Relaxed structures from a DFT study of CHF3 adsorbed on Si(111), with one H on each top Si atom

They can include metastable forms and reference structures, such as a clean host or a free molecule. Learned potentials proposed many of the starting structures, and made any amorphous part.

A slab (CF3H19Si54), relaxed in r2SCAN+rVV10 with the first 27 atoms held:
77
Lattice="11.531 0 0 -5.7655 9.9862 0 0 0 27" pbc="T T F"
H 1.922 1.11 5
H 5.766 1.11 5
H 9.609 1.11 5
H 0 4.438 5
H 3.844 4.438 5
H 7.687 4.438 5
H -1.922 7.767 5
H 1.922 7.767 5
H 5.766 7.767 5
Si 1.922 1.11 6.496
Si 5.766 1.11 6.496
Si 9.609 1.11 6.496
Si 0 4.438 6.496
Si 3.844 4.438 6.496
Si 7.687 4.438 6.496
Si -1.922 7.767 6.496
Si 1.922 7.767 6.496
Si 5.766 7.767 6.496
Si 0 0 7.28
Si 3.844 0 7.28
Si 7.687 0 7.28
Si -1.922 3.329 7.28
Si 1.922 3.329 7.28
Si 5.766 3.329 7.28
Si -3.844 6.657 7.28
Si 0 6.657 7.28
Si 3.844 6.657 7.28
Si 0 0 9.629
Si 7.688 0 9.629
Si -1.921 3.328 9.629
Si 1.922 3.329 9.629
Si 5.766 3.329 9.63
Si -3.844 6.657 9.63
Si 0 6.657 9.63
Si 3.843 6.658 9.63
Si -1.919 9.985 9.626
Si 0.001 2.219 10.416
Si 3.844 2.217 10.41
Si 7.688 2.219 10.417
Si -1.921 5.547 10.417
Si 1.922 5.548 10.418
Si 5.765 5.548 10.419
Si -3.841 8.877 10.409
Si 0.002 8.876 10.417
Si 3.844 8.877 10.418
Si 0.001 2.219 12.768
Si 3.845 2.213 12.758
Si 7.688 2.216 12.768
Si -1.919 5.549 12.768
Si 1.92 5.549 12.77
Si 5.764 5.549 12.774
Si -3.837 8.879 12.757
Si 0.004 8.875 12.769
Si 3.842 8.877 12.77
Si 1.924 1.108 13.527
Si 5.766 1.108 13.53
Si 9.612 1.11 13.533
Si 0.001 4.436 13.533
Si 3.84 4.428 13.521
Si 7.69 4.437 13.526
Si -1.92 7.768 13.53
Si 1.924 7.766 13.539
Si 5.772 7.776 13.521
H 1.93 1.105 15.022
H 5.761 1.113 15.025
H 9.611 1.11 15.028
H 0 4.436 15.028
H 3.828 4.394 15.015
H 7.692 4.435 15.024
H -1.927 7.769 15.025
H 1.918 7.769 15.032
H 5.796 7.802 15.015
H 5.695 5.589 16.226
F 4.024 6.553 16.771
C 5.148 5.906 17.115
F 4.809 4.849 17.862
F 5.894 6.729 17.859

A slab (CF3H19Si54), relaxed in r2SCAN+rVV10 with the first 27 atoms held:
77
Lattice="11.531 0 0 -5.7655 9.9862 0 0 0 27" pbc="T T F"
H 1.922 1.11 5
H 5.766 1.11 5
H 9.609 1.11 5
H 0 4.438 5
H 3.844 4.438 5
H 7.687 4.438 5
H -1.922 7.767 5
H 1.922 7.767 5
H 5.766 7.767 5
Si 1.922 1.11 6.496
Si 5.766 1.11 6.496
Si 9.609 1.11 6.496
Si 0 4.438 6.496
Si 3.844 4.438 6.496
Si 7.687 4.438 6.496
Si -1.922 7.767 6.496
Si 1.922 7.767 6.496
Si 5.766 7.767 6.496
Si 0 0 7.28
Si 3.844 0 7.28
Si 7.687 0 7.28
Si -1.922 3.329 7.28
Si 1.922 3.329 7.28
Si 5.766 3.329 7.28
Si -3.844 6.657 7.28
Si 0 6.657 7.28
Si 3.844 6.657 7.28
Si 0 0.001 9.628
Si 3.845 0.001 9.629
Si -1.921 3.328 9.628
Si 1.923 3.329 9.629
Si 5.766 3.331 9.63
Si 0.002 6.657 9.629
Si 3.846 6.656 9.63
Si 7.686 6.657 9.63
Si 1.921 9.985 9.627
Si 0.001 2.219 10.417
Si 3.845 2.219 10.417
Si 7.688 2.217 10.412
Si -1.92 5.548 10.412
Si 1.923 5.547 10.417
Si 5.767 5.548 10.427
Si -3.842 8.877 10.412
Si 0 8.876 10.417
Si 3.843 8.876 10.411
Si 0.001 2.219 12.768
Si 3.845 2.22 12.768
Si 7.688 2.213 12.761
Si -1.918 5.545 12.762
Si 1.925 5.547 12.768
Si 5.766 5.547 12.785
Si -3.843 8.88 12.762
Si 0.003 8.877 12.769
Si 3.839 8.879 12.76
Si 1.925 1.11 13.53
Si 5.766 1.11 13.531
Si 9.611 1.109 13.529
Si 0.004 4.438 13.53
Si 3.843 4.436 13.54
Si 7.696 4.429 13.522
Si -1.922 7.765 13.521
Si 1.924 7.765 13.531
Si 5.763 7.776 13.522
H 1.924 1.104 15.026
H 5.771 1.112 15.026
H 9.607 1.106 15.024
H -0.001 4.44 15.025
H 3.831 4.429 15.034
H 7.723 4.402 15.017
H -1.926 7.763 15.02
H 1.928 7.768 15.026
H 5.752 7.815 15.016
H 7.595 6.603 16.279
F 5.904 5.631 16.75
C 7.007 6.285 17.143
F 7.722 5.468 17.924
F 6.629 7.344 17.869
